Relaxed crystal structures

LaCr3Sn (P4/nmm), relaxed in r2SCAN:
{"group": "P4/nmm", "origin": 2, "cell": {"a": 4.38, "c": 11.002}, "sites": [["La", "2c", 0.25, 0.25, 0.1224], ["Cr", "2c", 0.25, 0.25, 0.4998], ["Cr", "4f", 0.75, 0.25, 0.3685], ["Sn", "2c", 0.25, 0.25, 0.7889]]}

LaCr3Sn (P21/m), relaxed in r2SCAN:
{"group": "P2_1/m", "cell": {"a": 5.062, "b": 4.26, "c": 39.076, "beta": 91.33}, "sites": [["Sn", "2e", 0.0043, 0.25, 0.0269], ["La", "2e", 0.5069, 0.75, 0.0411], ["La", "2e", 0.0185, 0.25, 0.112], ["Sn", "2e", 0.5212, 0.75, 0.1258], ["Sn", "2e", 0.5292, 0.25, 0.1781], ["La", "2e", 0.0338, 0.75, 0.1976], ["La", "2e", 0.5615, 0.25, 0.2617], ["Sn", "2e", 0.0671, 0.75, 0.29], ["Cr", "2e", 0.2926, 0.25, 0.3311], ["Cr", "2e", 0.7979, 0.25, 0.3307], ["Cr", "2e", 0.4703, 0.75, 0.3586], ["Cr", "2e", 0.9689, 0.75, 0.3611], ["Cr", "2e", 0.6435, 0.25, 0.3915], ["Cr", "2e", 0.1463, 0.25, 0.392], ["Cr", "2e", 0.8167, 0.75, 0.4223], ["Cr", "2e", 0.3186, 0.75, 0.4223], ["Cr", "2e", 0.9907, 0.25, 0.4535], ["Cr", "2e", 0.4913, 0.25, 0.4536], ["Cr", "2e", 0.1631, 0.75, 0.4844], ["Cr", "2e", 0.6635, 0.75, 0.4845]]}

LaCr3Sn (Pmma), relaxed in r2SCAN:
{"group": "Pmma", "cell": {"a": 4.369, "b": 4.394, "c": 42.873}, "sites": [["Sn", "2e", 0.25, 0, 0.0229], ["La", "2f", 0.75, 0.5, 0.0428], ["La", "2e", 0.25, 0, 0.1024], ["Sn", "2f", 0.75, 0.5, 0.1224], ["Sn", "2f", 0.25, 0.5, 0.168], ["La", "2e", 0.75, 0, 0.1876], ["La", "2f", 0.25, 0.5, 0.249], ["Sn", "2e", 0.75, 0, 0.2714], ["Cr", "2e", 0.25, 0, 0.3118], ["Cr", "2f", 0.75, 0.5, 0.3116], ["Cr", "2e", 0.75, 0, 0.3446], ["Cr", "2f", 0.25, 0.5, 0.3445], ["Cr", "2e", 0.25, 0, 0.3797], ["Cr", "2f", 0.75, 0.5, 0.3796], ["Cr", "2e", 0.75, 0, 0.4139], ["Cr", "2f", 0.25, 0.5, 0.4139], ["Cr", "2e", 0.25, 0, 0.4484], ["Cr", "2f", 0.75, 0.5, 0.4484], ["Cr", "2e", 0.75, 0, 0.4828], ["Cr", "2f", 0.25, 0.5, 0.4828]]}

LaCr3Sn (P21/m), relaxed in r2SCAN:
{"group": "P2_1/m", "cell": {"a": 5.083, "b": 4.347, "c": 19.087, "beta": 91.52}, "sites": [["La", "2e", 0.7583, 0.25, 0.0711], ["Sn", "2e", 0.2606, 0.75, 0.1005], ["Sn", "2e", 0.2745, 0.25, 0.2074], ["La", "2e", 0.7735, 0.75, 0.239], ["Cr", "2e", 0.0556, 0.25, 0.343], ["Cr", "2e", 0.5604, 0.25, 0.3442], ["Cr", "2e", 0.235, 0.75, 0.4029], ["Cr", "2e", 0.7376, 0.75, 0.405], ["Cr", "2e", 0.4116, 0.25, 0.4687], ["Cr", "2e", 0.9111, 0.25, 0.469]]}

LaCr3Sn (P21/m), relaxed in r2SCAN:
{"group": "P2_1/m", "cell": {"a": 5.062, "b": 4.283, "c": 57.658, "beta": 92.97}, "sites": [["La", "2e", 0.7641, 0.25, 0.0238], ["Sn", "2e", 0.27, 0.75, 0.0338], ["Sn", "2e", 0.2913, 0.25, 0.07], ["La", "2e", 0.7972, 0.75, 0.0799], ["La", "2e", 0.3251, 0.25, 0.1275], ["Sn", "2e", 0.8309, 0.75, 0.1375], ["Sn", "2e", 0.8526, 0.25, 0.1737], ["La", "2e", 0.3586, 0.75, 0.1837], ["La", "2e", 0.8879, 0.25, 0.2311], ["Sn", "2e", 0.3932, 0.75, 0.2409], ["Sn", "2e", 0.416, 0.25, 0.2765], ["La", "2e", 0.9177, 0.75, 0.2869], ["Cr", "2e", 0.2123, 0.25, 0.3216], ["Cr", "2e", 0.7173, 0.25, 0.3221], ["Cr", "2e", 0.3957, 0.75, 0.3418], ["Cr", "2e", 0.8985, 0.75, 0.3422], ["Cr", "2e", 0.5785, 0.25, 0.3634], ["Cr", "2e", 0.0781, 0.25, 0.3634], ["Cr", "2e", 0.7595, 0.75, 0.3843], ["Cr", "2e", 0.2597, 0.75, 0.3843], ["Cr", "2e", 0.9394, 0.25, 0.4054], ["Cr", "2e", 0.4394, 0.25, 0.4054], ["Cr", "2e", 0.1196, 0.75, 0.4264], ["Cr", "2e", 0.6197, 0.75, 0.4264], ["Cr", "2e", 0.2997, 0.25, 0.4474], ["Cr", "2e", 0.7996, 0.25, 0.4474], ["Cr", "2e", 0.4799, 0.75, 0.4685], ["Cr", "2e", 0.9799, 0.75, 0.4685], ["Cr", "2e", 0.6599, 0.25, 0.4895], ["Cr", "2e", 0.1599, 0.25, 0.4895]]}

LaCr3Sn (P21/m), relaxed in r2SCAN:
{"group": "P2_1/m", "cell": {"a": 4.918, "b": 4.308, "c": 39.532, "beta": 92.8}, "sites": [["La", "2e", 0.016, 0.25, 0.0413], ["La", "2e", 0.4567, 0.25, 0.8892], ["La", "2e", 0.5784, 0.25, 0.1942], ["La", "2e", 0.8794, 0.25, 0.7373], ["Cr", "2e", 0.0004, 0.25, 0.3807], ["Cr", "2e", 0.083, 0.25, 0.3195], ["Cr", "2e", 0.2103, 0.25, 0.6695], ["Cr", "2e", 0.268, 0.25, 0.6037], ["Cr", "2e", 0.3334, 0.25, 0.5398], ["Cr", "2e", 0.3999, 0.25, 0.4761], ["Cr", "2e", 0.4669, 0.25, 0.4126], ["Cr", "2e", 0.5396, 0.25, 0.35], ["Cr", "2e", 0.7347, 0.25, 0.6357], ["Cr", "2e", 0.8003, 0.25, 0.5719], ["Cr", "2e", 0.8667, 0.25, 0.508], ["Cr", "2e", 0.9333, 0.25, 0.4443], ["Sn", "2e", 0.049, 0.25, 0.1256], ["Sn", "2e", 0.4897, 0.25, 0.9735], ["Sn", "2e", 0.6083, 0.25, 0.2805], ["Sn", "2e", 0.9285, 0.25, 0.8219]]}
